Relaxed crystal structures

BaCu3O4 (Cmmm), relaxed in r2SCAN:
{"group": "Cmmm", "cell": {"a": 5.508, "b": 10.974, "c": 3.955}, "sites": [["Ba", "2a", 0, 0, 0], ["Cu", "2c", 0.5, 0, 0.5], ["Cu", "4j", 0, 0.2472, 0.5], ["O", "8q", 0.2425, 0.3721, 0.5]]}

Li2CuO2 (Immm), relaxed in r2SCAN:
{"group": "Immm", "cell": {"a": 2.859, "b": 3.661, "c": 9.255}, "sites": [["Li", "4i", 0, 0, 0.289], ["Cu", "2a", 0, 0, 0], ["O", "4j", 0.5, 0, 0.1435]]}

Cu6InO8 (Fm-3m), relaxed in r2SCAN:
{"group": "Fm-3m", "cell": {"a": 9.143}, "sites": [["Cu", "24d", 0, 0.25, 0.25], ["In", "4a", 0, 0, 0], ["O", "32f", 0.1425, 0.1425, 0.1425]]}
